Relaxed structures: Fm-3m Ag(100) on P41212 Ti5Si4(001)

5 cells of Ag(100) on 1 of Ti5Si4(001), with [031] along [100]; the film is strained by +3.5% and +3.5% in the plane and −4.8% along its normal. The learned potential PET-MAD placed the film on the substrate, for up to three pairs of terminations. DFT then relaxed up to 6 Å on each side of the interface, with the rest of the substrate held and the rest of the film rigid, and the same atoms of each slab alone.

The strained slab of Fm-3m Ag(100) alone (Ag30), relaxed in r2SCAN+rVV10:
30
Lattice="6.6787 0 0 0 6.6787 0 0 0 23.04" pbc="T T F"
Ag 1.818 1.125 6.703
Ag 5.825 2.461 6.703
Ag 3.154 3.796 6.703
Ag 0.482 5.132 6.703
Ag 4.489 6.468 6.703
Ag 6.494 0.455 8.603
Ag 3.823 1.791 8.603
Ag 1.151 3.127 8.603
Ag 5.159 4.463 8.603
Ag 2.487 5.798 8.603
Ag 1.82 1.122 10.553
Ag 5.828 2.458 10.553
Ag 3.156 3.793 10.553
Ag 0.485 5.129 10.553
Ag 4.492 6.465 10.553
Ag 6.496 0.454 12.486
Ag 3.825 1.789 12.486
Ag 1.153 3.125 12.486
Ag 5.16 4.461 12.486
Ag 2.489 5.797 12.486
Ag 1.818 1.122 14.438
Ag 5.825 2.458 14.438
Ag 3.154 3.794 14.438
Ag 0.482 5.13 14.438
Ag 4.49 6.465 14.438
Ag 6.491 0.453 16.337
Ag 3.819 1.789 16.337
Ag 1.148 3.125 16.337
Ag 5.155 4.46 16.337
Ag 2.484 5.796 16.337

The interface (Ag30Si16Ti20), relaxed in r2SCAN+rVV10:
66
Lattice="6.6787 0 0 0 6.6787 0 0 0 35.84" pbc="T T F"
Si 1.491 5.889 6.656
Ti 6.576 0.994 6.965
Ti 3.288 4.314 7.039
Si 1.992 2.284 7.549
Si 4.603 6.37 7.636
Ti 6.668 4.422 8.172
Ti 4.501 2.222 8.444
Ti 2.328 0.037 9
Si 0.287 2.022 9.236
Si 4.299 4.702 9.379
Ti 5.675 0.031 10.019
Ti 2.348 3.311 9.959
Si 0.927 5.298 10.594
Si 3.656 1.354 10.753
Ti 5.639 3.318 11.12
Ti 1.143 1.149 11.52
Ti 3.322 5.646 11.903
Si 1.33 3.642 12.281
Si 5.304 0.951 12.452
Ti 0.013 5.681 13.001
Ti 3.311 2.346 13.055
Si 4.701 4.291 13.627
Si 2.008 0.286 13.778
Ti 0.029 2.325 14.152
Ti 2.188 4.479 14.586
Ti 4.367 6.666 14.964
Si 6.338 4.731 15.324
Si 2.406 1.963 15.426
Ti 4.369 3.341 16.076
Ti 1.083 6.602 16.138
Si 5.832 1.346 16.553
Ti 0.969 3.37 16.994
Si 3.044 5.307 16.964
Ti 3.407 1.128 17.644
Ti 5.474 5.582 17.588
Si 5.488 2.78 18.401
Ag 3.249 3.499 19.145
Ag 1.039 1.781 19.385
Ag 2.342 6.027 19.433
Ag 0.009 4.561 19.736
Ag 5.147 0.533 19.759
Ag 3.05 1.32 21.402
Ag 4.403 5.162 21.4
Ag 5.765 2.592 21.524
Ag 1.859 3.891 21.581
Ag 0.503 6.598 21.555
Ag 5.093 0.557 23.372
Ag 1.102 1.909 23.448
Ag 6.447 4.594 23.412
Ag 2.492 5.939 23.43
Ag 3.805 3.232 23.452
Ag 3.121 1.244 25.35
Ag 5.792 2.579 25.35
Ag 1.785 3.915 25.35
Ag 4.457 5.251 25.35
Ag 0.449 6.587 25.35
Ag 5.122 0.575 27.302
Ag 1.114 1.911 27.302
Ag 3.786 3.247 27.302
Ag 6.457 4.582 27.302
Ag 2.45 5.918 27.302
Ag 3.115 1.244 29.201
Ag 5.787 2.58 29.201
Ag 1.78 3.916 29.201
Ag 4.451 5.251 29.201
Ag 0.444 6.587 29.201

The interface (Ag30Si16Ti20), relaxed in r2SCAN+rVV10:
66
Lattice="6.6787 0 0 0 6.6787 0 0 0 35.84" pbc="T T F"
Ti 2.132 4.404 6.569
Si 6.331 4.856 7.027
Ti 4.28 6.627 7.144
Si 2.535 1.927 7.345
Ti 4.421 3.428 7.897
Ti 1.062 0.031 7.999
Si 5.739 1.372 8.616
Si 3 5.273 8.751
Ti 1.044 3.377 9.01
Ti 5.541 5.537 9.471
Ti 3.379 1.022 9.898
Si 5.352 3.057 10.248
Si 1.37 5.729 10.425
Ti 6.655 0.992 10.975
Ti 3.367 4.324 11.067
Si 1.964 2.391 11.57
Si 4.679 6.374 11.748
Ti 6.662 4.372 12.126
Ti 4.483 2.196 12.515
Ti 2.316 0.013 12.93
Si 0.324 2.001 13.282
Si 4.292 4.718 13.464
Ti 2.345 3.325 14.009
Ti 5.688 0.024 14.06
Si 0.956 5.327 14.646
Si 3.625 1.336 14.778
Ti 5.678 3.303 15.114
Ti 1.146 1.155 15.596
Ti 3.339 5.641 15.945
Si 1.348 3.692 16.314
Si 5.302 0.96 16.396
Ti 3.279 2.352 17.101
Ti 0.015 5.699 17.088
Si 4.804 4.194 17.561
Si 1.992 0.397 17.951
Ti 0.037 2.275 17.967
Ag 2.385 4.67 18.681
Ag 4.455 0.143 18.842
Ag 2.149 2.225 19.805
Ag 5.782 4.069 19.808
Ag 0.435 6.532 19.833
Ag 6.454 1.903 21.494
Ag 1.32 4.405 21.483
Ag 2.605 0.319 21.623
Ag 3.911 3.195 21.631
Ag 5.134 5.946 21.652
Ag 1.857 2.436 23.465
Ag 5.931 3.855 23.488
Ag 0.539 6.494 23.459
Ag 4.546 1.194 23.55
Ag 3.194 5.119 23.565
Ag 2.543 0.481 25.439
Ag 6.551 1.816 25.439
Ag 3.879 3.152 25.439
Ag 1.208 4.488 25.439
Ag 5.215 5.824 25.439
Ag 4.544 1.149 27.39
Ag 1.873 2.485 27.39
Ag 5.88 3.821 27.39
Ag 3.208 5.157 27.39
Ag 0.537 6.492 27.39
Ag 2.538 0.48 29.29
Ag 6.545 1.816 29.29
Ag 3.874 3.152 29.29
Ag 1.202 4.487 29.29
Ag 5.21 5.823 29.29
